Relaxed crystal structures

WMo2Br12 (P-31m), relaxed in r2SCAN+rVV10:
{"group": "P-31m", "cell": {"a": 6.395, "c": 12.052}, "sites": [["W", "1a", 0, 0, 0], ["Mo", "2d", "1/3", "2/3", 0.5], ["Br", "6k", 0.3142, 0, 0.1175], ["Br", "6k", 0.34, 0, 0.6259]]}

MoBr4 (P2/c), relaxed in r2SCAN+rVV10:
{"group": "P2/c", "cell": {"a": 6.568, "b": 7.366, "c": 6.475, "beta": 110.4}, "sites": [["Mo", "2e", 0, 0.1464, 0.25], ["Br", "4g", 0.2268, 0.1242, -0.0065], ["Br", "4g", 0.2553, 0.3602, 0.4844]]}

K2MoBr6 (P4/mnc), relaxed in r2SCAN+rVV10:
{"group": "P4/mnc", "cell": {"a": 6.966, "c": 11.21}, "sites": [["K", "4d", 0, 0.5, 0.25], ["Mo", "2a", 0, 0, 0], ["Br", "4e", 0, 0, 0.2316], ["Br", "8h", 0.192, 0.3071, 0]]}

MoBr2F2 (Cmce), relaxed in r2SCAN+rVV10:
{"group": "Cmce", "cell": {"a": 15, "b": 5.531, "c": 5.572}, "sites": [["Mo", "4a", 0, 0, 0], ["Br", "8d", 0.1626, 0, 0], ["F", "8f", 0, 0.1889, 0.3171]]}

MoOBr3 (P42nm), relaxed in r2SCAN+rVV10:
{"group": "P4_2nm", "cell": {"a": 11.416, "c": 3.889}, "sites": [["Mo", "4c", 0.1194, 0.1194, 0.08], ["O", "4c", 0.1123, 0.1123, 0.5197], ["Br", "4c", 0.3916, 0.3916, 0.4919], ["Br", "8d", 0.1092, 0.3305, -0.0028]]}

MoNBr2 (Ama2), relaxed in r2SCAN+rVV10:
{"group": "Ama2", "cell": {"a": 12.145, "b": 5.557, "c": 5.555}, "sites": [["Mo", "4b", 0.25, 0.0339, 0.035], ["N", "4b", 0.25, 0.2456, 0.2471], ["Br", "8c", 0.1072, 0.7436, 0.2449]]}

MoBr3 (R-3c), relaxed in r2SCAN+rVV10:
{"group": "R-3c", "cell": {"a": 6.421, "c": 17.547}, "sites": [["Mo", "6b", 0, 0, 0], ["Br", "18e", 0.6692, 0, 0.25]]}

TiMoBr6 (F222), relaxed in r2SCAN+rVV10:
{"group": "F222", "cell": {"a": 7.545, "b": 10.629, "c": 22.294}, "sites": [["Mo", "8g", 0, 0, 0.0827], ["Ti", "8h", 0.25, 0.25, 0.1649], ["Br", "8e", 0.2433, 0, 0], ["Br", "8j", 0.0173, 0.25, 0.25], ["Br", "16k", 0.0027, 0.245, 0.0859], ["Br", "16k", 0.2494, 0.0057, 0.1627]]}

CrMoBr6 (P42/m), relaxed in r2SCAN+rVV10:
{"group": "P4_2/m", "cell": {"a": 6.304, "c": 11.693}, "sites": [["Mo", "2a", 0, 0, 0], ["Cr", "2c", 0, 0.5, 0], ["Br", "4j", 0.317, 0.2588, 0], ["Br", "8k", -0.1611, 0.2624, 0.1482]]}

RuMoBr6 (P42/m), relaxed in r2SCAN+rVV10:
{"group": "P4_2/m", "cell": {"a": 6.123, "c": 11.861}, "sites": [["Mo", "2a", 0, 0, 0], ["Ru", "2c", 0, 0.5, 0], ["Br", "4j", 0.329, 0.2559, 0], ["Br", "8k", -0.1634, 0.2585, 0.1495]]}

CrMoBr6 (Fdd2), relaxed in r2SCAN+rVV10:
{"group": "Fdd2", "cell": {"a": 8.946, "b": 8.88, "c": 23.639}, "sites": [["Mo", "8a", 0, 0, 0], ["Cr", "8a", 0, 0, 0.7514], ["Br", "16b", 0.2872, -0.0297, 0.0009], ["Br", "16b", 0.0478, 0.2077, 0.0743], ["Br", "16b", 0.0518, 0.2145, -0.0724]]}
